Relaxed structures from a DFT study of the asymmetric 90° grain boundary (1 0 0)/(0 1 0) in δ-Ni2Si

They can include metastable forms and reference structures, such as a clean host or a free molecule. Learned potentials proposed many of the starting structures, and made any amorphous part.

A form of the boundary (192 Ni and 96 Si atoms), relaxed in r2SCAN:
288
Lattice="7.0088 0 0.0024 0 14.7926 0.0091 0.425 -3.7339 29.9955" pbc="T T T"
Ni 5.495 0.929 0.223
Ni 5.527 4.624 0.189
Ni 5.539 8.333 0.251
Ni 5.568 11.998 0.263
Ni 3.089 12.015 0.713
Ni 3.065 8.355 0.811
Si 0.761 0.918 0.906
Ni 3.035 0.889 0.887
Ni 3.065 4.625 0.885
Si 0.782 4.63 0.978
Si 0.796 8.323 0.977
Si 0.849 12.015 1.073
Si 4.319 10.195 1.392
Si 4.303 13.829 1.383
Si 4.25 2.743 1.533
Ni 6.548 2.782 1.532
Si 4.278 6.507 1.459
Ni 6.568 6.461 1.598
Ni 6.591 13.85 1.603
Ni 6.605 10.183 1.653
Ni 1.995 2.748 2.235
Ni 2.049 6.532 2.216
Ni 2.169 10.262 2.3
Ni 2.142 13.742 2.308
Ni 4.818 0.84 2.742
Ni 4.923 4.636 2.65
Ni 4.834 8.378 2.734
Ni 4.755 12.02 2.76
Ni 0.326 0.91 3.096
Ni 0.386 4.589 3.245
Ni 0.354 8.315 3.168
Ni 0.398 12.045 3.318
Si 2.683 4.642 3.373
Si 2.598 0.883 3.583
Si 2.648 8.352 3.657
Si 6.106 2.721 3.785
Si 6.17 6.479 3.894
Si 6.121 10.158 3.902
Si 2.636 12.012 3.895
Si 6.096 13.906 3.88
Ni 3.847 2.737 4.112
Ni 3.918 6.493 4.16
Ni 3.901 10.143 4.401
Ni 3.868 13.894 4.377
Ni 1.369 6.593 4.605
Ni 1.297 10.036 4.619
Ni 1.237 2.549 4.658
Ni 1.248 14.063 4.672
Ni 5.506 4.559 5.048
Ni 5.657 12.052 5.128
Ni 5.619 8.311 5.21
Ni 5.647 0.981 5.267
Ni 3.109 4.613 5.547
Si 0.778 4.598 5.613
Ni 3.027 0.995 5.89
Si 0.855 12.034 5.851
Ni 3.159 8.177 5.974
Ni 3.55 12.026 6.07
Si 0.848 8.227 6.298
Si 0.756 1.034 6.448
Ni 6.575 6.335 6.41
Si 4.318 2.882 6.46
Ni 6.645 10.181 6.502
Si 4.336 6.198 6.576
Ni 6.63 13.837 6.649
Si 4.415 -0.674 6.651
Ni 6.553 3.007 6.664
Si 4.415 9.964 6.709
Ni 2.066 10.337 6.84
Ni 2.028 3.058 6.922
Ni 1.968 6.157 6.935
Ni 2.072 13.663 6.901
Ni 5.123 7.929 7.929
Si 0.849 4.542 8.315
Ni 0.633 12.011 8.331
Ni 3.279 4.683 8.41
Si 2.971 11.88 8.397
Ni 5.733 0.449 8.537
Ni 5.702 5.408 8.519
Si 0.831 9.514 8.523
Ni 5.142 12.746 8.457
Si 0.911 -0.362 8.607
Ni 3.319 -0.187 8.65
Si 3.031 2.015 8.586
Ni 0.654 2.107 8.637
Ni 0.582 7.234 8.568
Si 2.993 7.184 8.57
Ni 5.16 2.884 8.659
Ni 3.256 9.522 8.704
Ni 5.656 10.277 8.706
Ni 6.815 3.98 10.33
Si 4.488 4.211 10.332
Ni 1.69 5.72 10.299
Si 6.456 11.558 10.332
Ni 2.222 13.102 10.32
Ni 6.786 -1.016 10.418
Si 4.521 -0.907 10.383
Ni 4.16 1.373 10.441
Si 6.403 1.677 10.415
Ni 2.279 3.27 10.395
Ni 4.143 6.456 10.354
Si 6.434 6.524 10.374
Ni 6.813 8.783 10.416
Si 4.564 9.001 10.381
Ni 1.654 10.66 10.367
Ni 4.125 11.385 10.356
Ni 1.665 0.8 10.469
Ni 2.23 8.188 10.483
Ni 3.3 -0.266 12.225
Si 2.905 2.028 12.234
Ni 0.628 2.296 12.237
Ni 5.139 2.881 12.192
Si 1.001 4.56 12.193
Ni 3.285 4.673 12.228
Ni 5.751 5.334 12.231
Si 2.929 6.922 12.235
Ni 0.646 7.124 12.231
Ni 5.164 7.794 12.241
Si 1.04 9.426 12.234
Ni 3.322 9.674 12.211
Ni 5.811 10.261 12.192
Si 2.927 11.937 12.209
Ni 0.645 12.061 12.224
Si 1.021 -0.474 12.251
Ni 5.799 0.403 12.266
Ni 5.192 12.721 12.253
Ni 2.281 -1.645 14.077
Ni 6.799 -1.038 14.089
Si 4.524 -0.811 14.078
Ni 1.634 0.824 14.068
Ni 4.128 1.454 14.078
Si 6.408 1.682 14.075
Ni 2.27 3.279 14.094
Ni 6.803 3.936 14.066
Si 4.515 4.09 14.075
Ni 1.668 5.748 14.079
Ni 4.149 6.362 14.08
Si 6.425 6.574 14.074
Ni 2.308 8.218 14.054
Ni 6.819 8.84 14.069
Si 4.538 9.059 14.064
Ni 1.667 10.674 14.088
Ni 4.144 11.315 14.066
Si 6.428 11.484 14.072
Si 1.016 -0.407 15.926
Ni 3.3 -0.238 15.932
Ni 5.777 0.403 15.909
Si 2.906 2.018 15.934
Ni 0.625 2.238 15.928
Ni 5.136 2.859 15.943
Si 1.019 4.504 15.923
Ni 3.295 4.715 15.918
Ni 5.776 5.33 15.919
Si 2.929 6.987 15.923
Ni 0.641 7.141 15.931
Ni 5.174 7.798 15.904
Si 1.036 9.395 15.923
Ni 3.316 9.623 15.92
Ni 5.81 10.253 15.93
Si 2.92 11.889 15.92
Ni 0.645 12.115 15.908
Ni 5.163 12.722 15.921
Ni 2.252 -1.643 17.745
Ni 1.645 10.674 17.732
Si 6.423 11.551 17.746
Ni 6.799 -0.984 17.774
Si 4.517 -0.86 17.789
Ni 1.633 0.816 17.806
Ni 4.122 1.403 17.787
Si 6.404 1.651 17.764
Ni 2.28 3.283 17.757
Ni 6.798 3.953 17.767
Si 4.515 4.155 17.763
Ni 1.693 5.744 17.767
Ni 4.159 6.404 17.77
Si 6.443 6.517 17.805
Ni 2.305 8.196 17.806
Ni 6.816 8.782 17.761
Si 4.539 9.049 17.764
Ni 4.144 11.344 17.772
Ni 5.214 2.889 19.514
Ni 5.779 10.277 19.528
Ni 3.319 -0.308 19.641
Ni 5.79 0.417 19.631
Si 2.88 2.076 19.617
Ni 0.631 2.294 19.582
Si 1.01 4.553 19.623
Ni 3.301 4.621 19.644
Ni 5.165 7.808 19.603
Si 1.041 9.4 19.583
Ni 3.284 9.704 19.556
Si 2.923 11.984 19.615
Ni 0.658 12.093 19.58
Ni 5.222 -2.025 19.678
Si 0.988 -0.481 19.666
Ni 5.754 5.358 19.699
Si 2.956 6.866 19.666
Ni 0.629 7.098 19.668
Ni 1.788 0.8 21.292
Ni 4.188 1.555 21.294
Ni 2.284 8.194 21.339
Ni 4.125 11.264 21.348
Ni 6.862 3.843 21.43
Si 4.451 3.894 21.428
Ni 6.79 8.97 21.36
Si 4.413 9.062 21.411
Si 6.534 11.439 21.391
Ni 2.302 -1.668 21.541
Si 6.613 1.564 21.475
Ni 1.742 5.669 21.478
Ni 1.711 10.628 21.46
Si 4.473 -0.803 21.601
Ni 4.165 6.394 21.588
Ni 6.811 -0.934 21.667
Si 6.595 6.536 21.683
Ni 2.321 3.148 22.068
Ni 5.372 -2.585 23.096
Ni 5.476 4.92 23.063
Ni 5.416 8.02 23.076
Ni 5.378 0.74 23.157
Ni 0.814 -2.76 23.348
Si 3.029 1.113 23.289
Ni 0.891 8.07 23.333
Si 3.029 11.751 23.346
Si 3.108 4.879 23.422
Ni 0.799 0.896 23.495
Si 3.126 8.196 23.538
Si 6.688 10.043 23.549
Ni 0.869 4.742 23.587
Si 6.596 2.85 23.7
Ni 3.894 -0.949 23.927
Ni 4.285 2.9 24.023
Si 6.589 -0.957 24.147
Ni 4.417 10.082 24.108
Si 6.666 6.479 24.384
Ni 4.335 6.464 24.45
Ni 1.797 10.096 24.73
Ni 1.825 2.766 24.787
Ni 1.787 -0.975 24.87
Ni 1.938 6.519 24.95
Ni 6.196 -2.986 25.326
Ni 6.207 8.528 25.339
Ni 6.147 1.041 25.379
Ni 6.075 4.484 25.392
Ni 3.576 -2.817 25.621
Ni 3.543 0.934 25.596
Ni 3.526 4.584 25.838
Ni 3.597 8.34 25.886
Si 1.348 -2.829 26.118
Si 4.808 -0.934 26.103
Si 1.323 0.919 26.095
Si 1.274 4.598 26.104
Si 1.338 8.356 26.212
Si 4.796 2.725 26.341
Si 4.846 10.195 26.415
Si 4.761 6.436 26.624
Ni 7.046 -0.968 26.68
Ni 7.09 2.762 26.829
Ni 7.058 6.488 26.753
Ni 7.118 10.167 26.902
Ni 2.689 -0.943 27.238
Ni 2.61 2.7 27.264
Ni 2.521 6.441 27.347
Ni 2.626 10.237 27.256
Ni 5.302 -2.665 27.69
Ni 5.275 0.815 27.698
Ni 5.395 4.545 27.781
Ni 5.449 8.329 27.763
Ni 0.839 0.894 28.345
Ni 0.853 -2.772 28.395
Ni 0.876 4.616 28.4
Si 3.166 4.57 28.539
Ni 0.896 8.295 28.466
Si 3.194 8.334 28.465
Si 3.141 -2.752 28.615
Si 3.125 0.882 28.606
Si 6.595 -0.938 28.925
Si 6.648 2.755 29.021
Si 6.662 6.447 29.02
Ni 4.379 6.452 29.113
Ni 4.409 10.188 29.111
Si 6.683 10.159 29.092
Ni 4.379 2.722 29.187
Ni 4.355 -0.937 29.284
Ni 1.876 -0.921 29.735
Ni 1.905 2.744 29.747
Ni 1.917 6.453 29.809
Ni 1.949 10.148 29.775

A form of the boundary (192 Ni and 96 Si atoms), relaxed in r2SCAN:
288
Lattice="7.0088 0 -0.0012 0 14.7926 -0.0039 0.4456 1.2375 29.999" pbc="T T T"
Ni 2.002 2.79 0.243
Ni 2.065 6.5 0.228
Ni 2.032 10.126 0.226
Ni 2.022 13.865 0.215
Ni 6.545 2.811 0.829
Ni 6.582 6.477 0.784
Ni 6.577 13.87 0.841
Si 4.279 2.801 0.93
Ni 6.565 10.133 0.86
Si 4.289 10.15 0.96
Si 4.3 13.855 0.979
Si 4.333 6.479 1.084
Si 0.789 4.653 1.402
Si 0.775 11.994 1.449
Ni 3.067 0.921 1.549
Si 0.761 0.955 1.453
Si 0.802 8.295 1.459
Ni 3.072 4.654 1.612
Ni 3.067 12.014 1.591
Ni 3.08 8.303 1.657
Ni 5.54 0.963 2.24
Ni 5.555 11.98 2.218
Ni 5.619 4.709 2.3
Ni 5.624 8.243 2.293
Ni 1.408 13.874 2.649
Ni 1.305 2.83 2.735
Ni 1.356 10.142 2.731
Ni 1.295 6.453 2.759
Ni 3.827 2.79 3.113
Ni 3.872 10.171 3.159
Ni 3.89 13.895 3.241
Ni 3.908 6.448 3.333
Si 6.188 13.859 3.382
Si 6.106 2.808 3.604
Si 6.166 10.146 3.632
Si 2.603 0.972 3.802
Si 6.149 6.476 3.842
Si 2.596 4.583 3.888
Si 2.638 8.336 3.912
Si 2.672 12.008 3.89
Ni 0.348 0.959 4.135
Ni 0.417 12.004 4.157
Ni 0.366 4.594 4.358
Ni 0.408 8.345 4.354
Ni 4.821 8.468 4.629
Ni 4.876 11.891 4.606
Ni 4.752 1.136 4.655
Ni 4.759 4.429 4.679
Ni 2.002 13.919 5.048
Ni 2.152 6.44 5.14
Ni 2.117 10.177 5.208
Ni 2.133 2.724 5.268
Si 4.285 13.885 5.615
Ni 6.616 13.87 5.556
Si 4.369 6.46 5.847
Ni 6.533 2.709 5.909
Ni 7.019 6.473 6.02
Ni 6.664 10.299 5.95
Si 4.357 10.261 6.306
Si 4.259 2.665 6.444
Ni 3.074 12.151 6.413
Si 0.814 0.812 6.466
Ni 3.144 8.311 6.503
Ni 3.05 0.696 6.647
Si 0.909 4.397 6.641
Ni 3.127 4.656 6.65
Si 0.833 12.278 6.572
Si 0.909 8.512 6.69
Ni 5.532 0.634 6.923
Ni 5.579 4.836 6.91
Ni 5.569 8.151 6.854
Ni 5.477 12.32 6.935
Ni 1.619 10.546 7.918
Ni 4.141 6.478 8.334
Si 4.354 13.94 8.314
Si 6.487 6.598 8.391
Ni 6.785 13.797 8.41
Ni 2.232 3.244 8.536
Ni 1.649 5.736 8.467
Si 4.337 8.974 8.532
Ni 2.198 13.071 8.521
Ni 4.158 1.586 8.632
Si 6.538 1.686 8.58
Ni 6.832 3.888 8.648
Si 4.417 4.054 8.607
Ni 4.088 11.254 8.57
Si 6.503 11.295 8.569
Ni 1.658 0.806 8.655
Ni 2.153 8.202 8.702
Ni 6.77 8.953 8.705
Ni 5.732 5.381 10.326
Si 2.954 6.926 10.334
Ni 5.197 12.762 10.305
Si 0.99 14.269 10.329
Ni 3.315 14.505 10.329
Si 2.903 2.016 10.411
Ni 0.659 2.318 10.437
Si 1.022 4.597 10.388
Ni 3.287 4.707 10.419
Ni 0.625 7.096 10.361
Ni 5.162 7.822 10.371
Si 1.061 9.479 10.382
Ni 3.308 9.702 10.418
Ni 0.641 12.024 10.355
Si 2.934 11.961 10.378
Ni 5.789 15.216 10.388
Ni 5.177 2.892 10.462
Ni 5.735 10.293 10.478
Ni 1.64 0.809 12.185
Ni 4.138 1.403 12.234
Si 6.415 1.662 12.229
Ni 6.808 3.953 12.23
Ni 4.151 6.415 12.223
Si 6.433 6.547 12.213
Ni 2.306 8.221 12.194
Ni 6.824 8.812 12.215
Si 4.542 9.055 12.235
Ni 1.661 10.688 12.24
Ni 4.152 11.353 12.237
Si 6.434 11.553 12.236
Ni 2.252 13.149 12.234
Ni 6.794 13.805 12.22
Si 4.511 13.93 12.192
Ni 2.298 3.288 12.264
Si 4.529 4.157 12.254
Ni 1.688 5.761 12.261
Si 2.916 2.014 14.076
Ni 0.635 2.231 14.076
Ni 5.146 2.865 14.074
Si 1.023 4.5 14.084
Ni 3.297 4.728 14.094
Ni 5.788 5.337 14.082
Si 2.923 6.994 14.072
Ni 0.637 7.168 14.074
Ni 5.171 7.799 14.082
Si 1.03 9.426 14.066
Ni 3.311 9.634 14.073
Ni 5.81 10.262 14.061
Si 2.92 11.905 14.075
Ni 0.645 12.121 14.079
Ni 5.174 12.739 14.08
Si 1.019 14.388 14.067
Ni 3.308 14.552 14.062
Ni 5.782 15.202 14.084
Ni 1.667 0.821 15.916
Ni 4.141 1.47 15.938
Si 6.43 1.634 15.932
Ni 2.275 3.283 15.919
Ni 6.804 3.901 15.921
Si 4.529 4.117 15.924
Ni 1.639 5.76 15.938
Ni 4.138 6.388 15.926
Si 6.419 6.596 15.933
Ni 2.278 8.223 15.917
Ni 6.812 8.854 15.926
Si 4.526 9.028 15.927
Ni 1.661 10.685 15.917
Ni 4.152 11.294 15.905
Si 6.426 11.522 15.915
Ni 2.303 13.157 15.925
Ni 6.814 13.791 15.924
Si 4.533 14.008 15.924
Ni 5.761 10.261 17.738
Si 2.92 11.866 17.746
Ni 5.151 12.734 17.736
Si 2.938 2.092 17.807
Ni 0.655 2.217 17.78
Ni 5.197 2.873 17.766
Si 1.015 4.469 17.763
Ni 3.297 4.669 17.763
Ni 5.788 5.334 17.759
Si 2.907 6.967 17.765
Ni 0.625 7.21 17.785
Ni 5.143 7.802 17.805
Si 1.016 9.475 17.786
Ni 3.298 9.607 17.777
Ni 0.641 12.069 17.769
Si 1.034 14.36 17.77
Ni 3.311 14.619 17.766
Ni 5.809 15.214 17.814
Ni 1.714 5.729 19.521
Ni 2.272 13.13 19.537
Ni 6.808 3.998 19.644
Si 4.515 4.061 19.621
Ni 4.141 6.32 19.581
Si 6.388 6.543 19.617
Ni 2.287 8.2 19.629
Ni 6.824 8.926 19.638
Ni 4.162 11.316 19.581
Si 6.427 11.426 19.611
Ni 6.79 13.704 19.562
Si 4.546 14.006 19.588
Ni 1.66 15.599 19.608
Ni 4.134 1.517 19.67
Si 6.459 1.753 19.671
Ni 2.252 3.26 19.694
Si 4.495 9.096 19.665
Ni 1.717 10.642 19.673
Ni 0.679 7.069 21.294
Ni 5.297 7.82 21.298
Ni 5.791 15.216 21.344
Si 0.946 4.727 21.43
Ni 3.361 4.769 21.429
Si 3.032 11.968 21.393
Ni 0.617 12.134 21.352
Si 0.911 14.336 21.42
Ni 3.291 14.436 21.367
Ni 5.251 2.951 21.479
Si 3.112 7.048 21.468
Ni 5.8 10.286 21.533
Ni 5.217 12.778 21.463
Ni 0.664 2.225 21.59
Si 0.962 9.424 21.608
Si 3.095 2.082 21.686
Ni 3.308 9.545 21.665
Ni 5.83 5.476 22.081
Ni 1.972 3.702 23.065
Ni 1.88 7.871 23.146
Ni 1.87 11.186 23.09
Ni 1.917 15.388 23.076
Si 6.54 7.51 23.309
Ni 4.322 11.366 23.349
Si 6.616 3.745 23.427
Si 6.54 11.625 23.358
Ni 4.399 15.326 23.352
Ni 4.305 7.712 23.497
Si 6.635 15.21 23.533
Ni 4.375 3.872 23.586
Si 3.19 13.358 23.556
Si 3.092 5.762 23.694
Ni 0.785 5.723 24.049
Ni 0.43 9.55 23.979
Ni 0.916 13.313 24.09
Si 3.08 9.562 24.153
Si 3.165 2.137 24.384
Ni 0.833 2.152 24.443
Ni 5.316 13.298 24.731
Ni 5.332 5.845 24.792
Ni 5.297 9.582 24.86
Ni 5.447 2.103 24.951
Ni 2.69 11.593 25.32
Ni 2.697 14.886 25.344
Ni 2.573 4.131 25.394
Ni 2.628 7.554 25.37
Ni 7.041 7.678 25.645
Ni 7.083 11.428 25.642
Ni 7.032 4.018 25.843
Ni 7.101 15.063 25.864
Si 4.778 4.015 26.109
Si 4.811 7.686 26.087
Si 4.853 11.439 26.111
Si 1.3 9.546 26.157
Si 4.846 15.05 26.198
Si 1.283 5.876 26.367
Si 1.344 13.214 26.396
Si 1.261 2.164 26.617
Ni 3.541 9.574 26.666
Ni 3.559 2.127 26.759
Ni 3.577 5.851 26.84
Ni 3.622 13.233 26.886
Ni 6.154 9.569 27.24
Ni 6.093 5.88 27.269
Ni 6.144 13.192 27.265
Ni 6.041 2.148 27.35
Ni 1.825 7.779 27.707
Ni 1.83 11.313 27.699
Ni 1.894 4.042 27.781
Ni 1.909 15.059 27.759
Ni 4.369 7.719 28.343
Ni 4.382 4.008 28.408
Ni 4.377 11.368 28.387
Si 6.647 7.727 28.54
Ni 4.382 15.102 28.451
Si 6.688 15.067 28.547
Si 6.674 4.028 28.55
Si 6.66 11.37 28.597
Si 3.116 9.543 28.916
Si 3.149 2.167 29.021
Si 3.16 5.872 29.04
Ni 0.884 5.889 29.14
Si 3.17 13.221 29.07
Ni 0.872 2.152 29.158
Ni 0.867 9.545 29.215
Ni 0.904 13.211 29.171
Ni 5.427 2.157 29.784
Ni 5.418 5.896 29.773
Ni 5.384 9.522 29.771
Ni 5.448 13.233 29.756

A form of the boundary (192 Ni and 96 Si atoms), relaxed in r2SCAN:
288
Lattice="7.0088 0 0.0086 0 14.7926 -0.0063 0.7275 -2.4743 30.0328" pbc="T T T"
Ni 2.036 0.921 0.216
Ni 2.028 4.569 0.17
Ni 1.981 8.348 0.265
Ni 2.064 12.05 0.282
Ni 6.588 12.039 0.719
Ni 6.557 0.878 0.867
Si 4.298 4.597 0.941
Ni 6.581 4.615 0.851
Si 4.274 8.328 0.9
Ni 6.538 8.388 0.871
Si 4.282 0.909 0.973
Si 4.353 12.051 1.122
Si 0.756 6.509 1.418
Si 0.784 10.233 1.445
Si 0.809 13.838 1.397
Si 0.767 2.733 1.521
Ni 3.071 6.443 1.511
Ni 3.054 2.77 1.586
Ni 3.085 10.215 1.612
Ni 3.087 13.864 1.682
Ni 5.528 2.718 2.201
Ni 5.533 6.506 2.206
Ni 5.67 13.739 2.33
Ni 5.635 10.362 2.351
Ni 1.427 4.653 2.621
Ni 1.352 0.842 2.734
Ni 1.302 8.369 2.732
Ni 1.212 12.053 2.829
Ni 3.826 8.346 3.059
Ni 3.856 0.926 3.172
Ni 3.904 4.647 3.212
Si 6.205 4.614 3.319
Ni 3.846 12.017 3.383
Si 6.095 8.365 3.543
Si 6.157 0.883 3.632
Si 2.602 6.513 3.758
Si 2.688 2.764 3.867
Si 2.54 10.206 3.858
Si 2.58 13.858 3.962
Ni 0.426 2.73 4.096
Si 6.089 12.046 4.101
Ni 0.35 6.501 4.157
Ni 0.308 10.178 4.347
Ni 0.358 13.893 4.447
Ni 4.9 2.65 4.599
Ni 4.75 6.685 4.614
Ni 4.792 14.047 4.643
Ni 4.704 9.941 4.692
Ni 2.012 4.661 5.015
Ni 2.283 8.335 5.1
Ni 2.136 0.955 5.213
Ni 1.887 11.995 5.364
Ni 6.59 4.549 5.486
Si 4.3 4.645 5.585
Ni 6.46 8.323 5.804
Si 4.16 11.976 5.804
Ni 6.66 1.019 5.991
Si 4.367 1.041 6.278
Ni 3.105 2.931 6.411
Si 4.254 8.164 6.428
Si 0.862 2.997 6.526
Si 0.828 6.073 6.518
Si 0.961 10.139 6.543
Ni 3.238 13.888 6.519
Ni 3.081 6.203 6.647
Ni 5.819 13.34 6.702
Si 1.01 14.035 6.665
Ni 3.211 10.148 6.768
Ni 5.781 10.672 6.774
Ni 5.582 6.187 6.874
Ni 5.502 3.07 6.954
Ni 1.378 8.063 7.255
Ni 1.682 1.295 7.877
Si 4.422 4.71 8.306
Ni 4.24 12.054 8.316
Ni 6.883 4.58 8.358
Si 4.515 -0.36 8.452
Si 6.587 2.035 8.548
Ni 2.281 3.768 8.542
Ni 1.823 11.313 8.519
Si 6.632 12.087 8.467
Ni 6.848 -0.338 8.611
Ni 4.165 1.907 8.55
Ni 4.281 7.129 8.612
Si 6.63 7.269 8.565
Ni 7.011 9.55 8.621
Si 4.7 9.726 8.587
Ni 2.249 13.771 8.684
Ni 1.834 6.285 8.757
Ni 2.578 8.929 8.939
Si 1.166 0.253 10.323
Ni 0.746 2.733 10.345
Ni 5.317 3.483 10.259
Si 1.089 4.968 10.347
Ni 3.457 0.37 10.409
Si 3.046 2.646 10.378
Ni 3.446 5.164 10.354
Ni 5.922 5.966 10.378
Ni 0.798 7.867 10.435
Si 1.242 10.147 10.444
Ni 5.983 10.91 10.425
Si 3.123 12.6 10.356
Ni 0.807 12.667 10.399
Ni 5.349 13.341 10.354
Ni 5.868 1.014 10.454
Si 3.073 7.412 10.486
Ni 5.291 8.451 10.456
Ni 3.545 10.436 10.478
Ni 6.976 -0.405 12.213
Si 4.691 -0.222 12.24
Ni 1.801 1.424 12.221
Ni 4.286 2.077 12.23
Si 6.563 2.279 12.234
Ni 2.379 3.872 12.25
Ni 6.927 4.539 12.236
Si 4.653 4.634 12.197
Ni 1.788 6.335 12.199
Si 6.573 7.192 12.228
Ni 2.524 8.841 12.237
Ni 2.432 13.77 12.243
Ni 4.318 6.906 12.28
Ni 7.006 9.458 12.268
Si 4.738 9.734 12.277
Ni 1.857 11.313 12.313
Ni 4.328 12.007 12.253
Si 6.616 12.13 12.258
Si 1.174 0.196 14.075
Ni 3.462 0.377 14.082
Ni 5.95 1.009 14.076
Si 3.061 2.639 14.081
Ni 0.783 2.852 14.083
Ni 5.315 3.476 14.09
Si 1.173 5.119 14.083
Ni 3.461 5.289 14.079
Ni 5.941 5.944 14.109
Si 3.082 7.56 14.089
Ni 0.804 7.761 14.084
Ni 5.319 8.407 14.097
Si 1.217 10.02 14.107
Ni 3.486 10.272 14.111
Ni 5.982 10.875 14.098
Si 3.095 12.537 14.1
Ni 0.813 12.729 14.107
Ni 5.344 13.338 14.097
Ni 2.429 -1.033 15.933
Ni 6.96 -0.423 15.924
Si 4.678 -0.232 15.931
Ni 1.791 1.431 15.933
Ni 4.288 2.034 15.92
Si 6.556 2.286 15.923
Ni 2.454 3.899 15.934
Ni 6.969 4.545 15.947
Si 4.691 4.745 15.942
Ni 1.832 6.362 15.922
Si 6.6 7.186 15.948
Ni 2.458 8.83 15.941
Ni 6.99 9.454 15.948
Si 4.712 9.667 15.949
Ni 4.311 11.929 15.949
Ni 4.312 7.017 15.952
Ni 1.823 11.297 15.955
Si 6.6 12.11 15.956
Ni 5.916 0.993 17.717
Ni 5.341 -1.465 17.788
Si 1.158 0.175 17.772
Ni 3.445 0.299 17.778
Si 3.035 2.571 17.753
Ni 0.767 2.848 17.763
Ni 5.249 3.465 17.794
Si 1.2 5.114 17.803
Ni 3.455 5.4 17.751
Ni 5.985 5.97 17.831
Si 3.12 7.671 17.834
Ni 0.846 7.766 17.795
Ni 5.394 8.434 17.781
Si 1.21 10.026 17.797
Ni 3.487 10.229 17.801
Ni 5.972 10.882 17.81
Si 3.082 12.528 17.79
Ni 0.797 12.71 17.818
Si 4.7 4.893 19.545
Ni 6.966 -0.361 19.631
Ni 1.79 1.396 19.606
Ni 4.228 1.87 19.553
Si 6.531 2.158 19.587
Ni 2.482 3.855 19.575
Ni 6.975 4.438 19.596
Ni 1.905 11.291 19.577
Ni 4.316 11.936 19.621
Ni 2.424 -1.035 19.677
Si 4.65 -0.295 19.675
Ni 1.851 6.34 19.653
Ni 4.327 7.142 19.677
Si 6.685 7.338 19.684
Ni 7.027 9.573 19.685
Si 4.727 9.66 19.653
Si 6.607 12.052 19.707
Ni 2.456 8.823 19.772
Ni 5.195 3.376 21.091
Ni 5.524 -1.465 21.347
Ni 5.939 6.02 21.274
Si 3.073 2.579 21.444
Ni 0.762 2.755 21.41
Ni 3.492 5.176 21.419
Ni 0.925 12.644 21.42
Ni 5.95 0.992 21.512
Si 1.143 5.037 21.466
Ni 5.492 8.537 21.489
Si 1.186 10.27 21.483
Ni 3.608 10.398 21.481
Si 1.141 0.218 21.564
Si 3.258 12.665 21.578
Ni 3.533 0.251 21.714
Si 3.351 7.595 21.725
Ni 0.89 7.726 21.672
Ni 6.091 11.01 22.154
Ni 6.395 4.243 22.775
Ni 2.271 9.235 23.077
Ni 2.191 6.118 23.156
Ni 1.954 -1.035 23.329
Ni 1.992 1.633 23.257
Ni 4.562 2.158 23.263
Si 6.763 -1.729 23.366
Ni 4.692 6.103 23.384
Ni 4.536 -1.583 23.512
Si 6.812 2.167 23.488
Si 6.945 6.233 23.513
Si 6.911 9.308 23.504
Si 3.519 4.141 23.603
Ni 4.668 9.375 23.62
Si 3.406 11.264 23.753
Ni 1.113 11.286 24.04
Si 3.613 0.329 24.227
Ni 1.313 3.982 24.227
Si 3.473 7.661 24.446
Ni 1.183 7.757 24.545
Ni 5.886 0.31 24.666
Ni 5.637 11.35 24.817
Ni 5.49 3.97 24.931
Ni 5.761 7.645 25.016
Ni 3.069 2.364 25.338
Ni 2.981 -1.741 25.388
Ni 3.023 5.62 25.417
Ni 2.873 9.655 25.431
Ni 7.415 -1.587 25.584
Ni 7.465 2.127 25.684
Si 1.684 0.259 25.93
Ni 7.423 5.805 25.874
Ni 7.347 9.575 25.934
Si 5.193 -1.553 26.069
Si 5.233 2.1 26.173
Si 5.085 9.542 26.164
Si 5.171 5.792 26.273
Si 1.616 11.422 26.398
Si 1.678 3.941 26.488
Ni 3.927 0.288 26.648
Si 1.568 7.691 26.712
Ni 3.87 7.658 26.819
Ni 3.917 11.379 26.858
Ni 3.947 3.96 26.972
Ni 6.561 0.253 27.202
Ni 6.471 3.936 27.298
Ni 6.421 11.464 27.297
Ni 6.346 7.652 27.41
Ni 2.103 -1.433 27.701
Ni 2.138 1.943 27.68
Ni 2.24 5.799 27.825
Ni 2.245 9.587 27.829
Ni 4.686 -1.558 28.349
Ni 4.689 2.091 28.418
Ni 4.72 9.535 28.445
Ni 4.702 5.862 28.52
Si 7.006 9.572 28.509
Si 6.964 -1.532 28.634
Si 6.989 2.072 28.586
Si 7.017 5.796 28.613
Si 3.42 0.255 28.908
Si 3.499 3.978 29.131
Si 3.475 7.709 29.09
Si 3.491 11.396 29.057
Ni 1.235 3.918 29.16
Ni 1.192 7.691 29.18
Ni 1.216 11.427 29.164
Ni 1.185 0.266 29.312
Ni 5.709 0.255 29.749
Ni 5.792 3.958 29.766
Ni 5.737 11.384 29.815
Ni 5.745 7.736 29.861
